Relaxed structures from a DFT study of the gas-phase protolysis CoCp2 + HCOOH → Co(HCOO)Cp + CpH

They can include metastable forms and fragments. Learned potentials proposed many of the starting structures.

A free molecule (6 C, 1 Co, 6 H and 2 O atoms, quartet), relaxed in ωB97X-D3(BJ):
15
pbc="F F F"
Co 0.51 0.252 0.271
C -0.232 -1.451 -0.927
H 0.379 -2.333 -1.115
C -0.255 -0.259 -1.713
H 0.318 -0.08 -2.624
C -1.194 0.64 -1.122
H -1.441 1.639 -1.483
C -1.734 0.013 0.031
H -2.462 0.45 0.715
C -1.138 -1.276 0.155
H -1.339 -2 0.945
O 2.238 -0.091 1.364
C 2.173 1.114 1.738
H 2.943 1.518 2.424
O 1.236 1.864 1.339

A free molecule (6 C, 1 Co, 6 H and 2 O atoms, doublet), relaxed in ωB97X-D3(BJ):
15
pbc="F F F"
Co 0.333 0.223 0.366
C -1.709 -0.339 0.218
H -2.432 -0.209 1.023
C -0.851 -1.456 0.033
H -0.812 -2.347 0.66
C -0.046 -1.222 -1.138
H 0.714 -1.896 -1.531
C -0.364 0.058 -1.631
H 0.104 0.559 -2.478
C -1.365 0.625 -0.767
H -1.793 1.623 -0.864
O 1.854 -0.13 1.588
C 2.088 1.112 1.55
H 2.932 1.542 2.125
O 1.346 1.858 0.847

The products' complex (11 C, 1 Co, 12 H and 2 O atoms, doublet), relaxed in ωB97X-D3(BJ):
26
pbc="F F F"
Co -0.278 -0.347 -0.575
C 0.755 1.455 -0.856
H 1.421 1.897 -0.117
C -0.653 1.753 -0.988
H -1.224 2.419 -0.343
C -1.151 0.968 -2.033
H -2.194 0.887 -2.34
C -0.06 0.193 -2.572
H -0.137 -0.546 -3.369
C 1.128 0.564 -1.893
H 2.116 0.132 -2.048
C 0.334 -0.891 1.36
H 0.476 -1.953 1.157
C 1.397 -0.048 2.028
H 1.791 -0.592 2.906
C 0.639 1.18 2.459
H 1.104 2.042 2.943
C -0.665 1.051 2.155
H -1.453 1.78 2.358
C -0.889 -0.248 1.484
H -1.867 -0.715 1.354
O -1.478 -1.85 -0.782
C -0.699 -2.812 -1.124
H -1.208 -3.777 -1.342
O 0.528 -2.708 -1.209
H 2.266 0.169 1.386
